Relaxed structures: Cu(111) on Mo2C(101) (ζ-Fe2N structure)

The metal film is strained to fit the substrate, and the learned potential PET-MAD placed it. DFT then relaxed the substrate's upper half and the film's two nearest planes, with the rest of the film rigid.

The substrate's slab alone (24 C and 48 Mo atoms), relaxed in r2SCAN+rVV10:
72
Lattice="-7.0197 0 0 0 -12.0799 0 0 0 28.0175" pbc="T T F"
C -4.729 -9.807 5.515
Mo -6.095 -8.302 5.5
C -4.725 -6.781 5.513
C -4.729 -3.767 5.515
Mo -6.095 -2.262 5.5
C -4.725 -0.741 5.513
C -1.283 -11.378 5.687
Mo -6.236 -11.321 5.655
Mo -6.236 -5.281 5.655
C -1.283 -5.338 5.687
Mo -3.352 -11.323 6.053
Mo -3.352 -5.283 6.053
Mo -3.399 -8.304 6.266
Mo -3.399 -2.264 6.266
Mo -1.224 -9.769 7.119
Mo -1.224 -3.729 7.119
Mo -1.192 -6.74 7.238
Mo -1.192 -0.7 7.238
C -6.771 -8.296 7.381
C -6.771 -2.256 7.381
Mo -5.309 -9.838 7.677
Mo -5.303 -6.77 7.677
Mo -5.309 -3.798 7.677
Mo -5.303 -0.73 7.677
Mo -3.076 -11.364 8.804
Mo -3.107 -8.267 8.815
Mo -3.076 -5.324 8.804
Mo -3.107 -2.227 8.815
C -5.149 -11.341 9.147
C -1.639 -9.799 9.147
C -5.149 -5.301 9.147
C -1.639 -3.759 9.147
Mo -0.207 -11.344 9.407
Mo -0.174 -8.324 9.443
Mo -0.207 -5.304 9.407
Mo -0.174 -2.284 9.443
Mo -5.028 -9.783 10.594
Mo -4.974 -6.751 10.619
Mo -5.028 -3.743 10.594
Mo -4.974 -0.711 10.619
C -3.574 -8.304 10.936
C -0.042 -6.798 10.872
C -3.574 -2.264 10.936
C -0.042 -0.758 10.872
Mo -2.115 -6.786 11.14
Mo -2.115 -0.746 11.14
Mo -2.144 -9.827 11.163
Mo -2.144 -3.787 11.163
Mo -6.925 -11.388 12.394
Mo -6.96 -8.282 12.398
Mo -6.925 -5.348 12.394
Mo -6.96 -2.242 12.398
C -1.979 -11.365 12.646
C -5.508 -9.816 12.638
C -1.979 -5.325 12.646
C -5.508 -3.776 12.638
Mo -4.039 -11.343 12.88
Mo -4.039 -5.303 12.88
Mo -4.011 -8.367 12.981
Mo -4.011 -2.328 12.981
Mo -1.744 -9.634 13.834
Mo -1.744 -3.594 13.834
Mo -1.925 -6.881 14.031
Mo -1.925 -0.841 14.031
C -3.908 -6.756 14.413
Mo -5.931 -6.748 14.387
Mo -5.931 -0.708 14.387
C -3.908 -0.716 14.413
Mo -6.163 -9.817 14.516
Mo -6.163 -3.777 14.516
C -0.405 -8.203 14.704
C -0.405 -2.163 14.704

The strained film alone (56 Cu atoms), relaxed in r2SCAN+rVV10:
56
Lattice="-7.0197 0 0 0 -12.0799 0 0 0 28.0175" pbc="T T F"
Cu -1.477 -11.552 16.984
Cu -5.99 -10.689 16.984
Cu -3.483 -9.826 16.984
Cu -0.976 -8.963 16.984
Cu -5.489 -8.101 16.984
Cu -2.982 -7.238 16.984
Cu -0.475 -6.375 16.984
Cu -4.987 -5.512 16.984
Cu -2.48 -4.649 16.984
Cu -6.993 -3.786 16.984
Cu -4.486 -2.923 16.984
Cu -1.979 -2.061 16.984
Cu -6.491 -1.198 16.984
Cu -3.984 -0.335 16.984
Cu -2.981 -11.267 18.935
Cu -0.474 -10.404 18.935
Cu -4.987 -9.541 18.935
Cu -2.48 -8.679 18.935
Cu -6.993 -7.816 18.935
Cu -4.486 -6.953 18.935
Cu -1.978 -6.09 18.935
Cu -6.491 -5.227 18.935
Cu -3.984 -4.364 18.935
Cu -1.477 -3.501 18.935
Cu -5.99 -2.639 18.935
Cu -3.483 -1.776 18.935
Cu -0.976 -0.913 18.935
Cu -5.488 -0.05 18.935
Cu -7 -11.848 20.901
Cu -4.493 -10.986 20.901
Cu -1.986 -10.123 20.901
Cu -6.499 -9.26 20.901
Cu -3.992 -8.397 20.901
Cu -1.485 -7.534 20.901
Cu -5.997 -6.671 20.901
Cu -3.49 -5.808 20.901
Cu -0.983 -4.946 20.901
Cu -5.496 -4.083 20.901
Cu -2.989 -3.22 20.901
Cu -0.482 -2.357 20.901
Cu -4.994 -1.494 20.901
Cu -2.487 -0.631 20.901
Cu -1.485 -11.561 22.957
Cu -5.997 -10.698 22.957
Cu -3.49 -9.835 22.957
Cu -0.983 -8.972 22.957
Cu -5.496 -8.109 22.957
Cu -2.989 -7.247 22.957
Cu -0.482 -6.384 22.957
Cu -4.995 -5.521 22.957
Cu -2.487 -4.658 22.957
Cu -7 -3.795 22.957
Cu -4.493 -2.932 22.957
Cu -1.986 -2.069 22.957
Cu -6.499 -1.207 22.957
Cu -3.992 -0.344 22.957
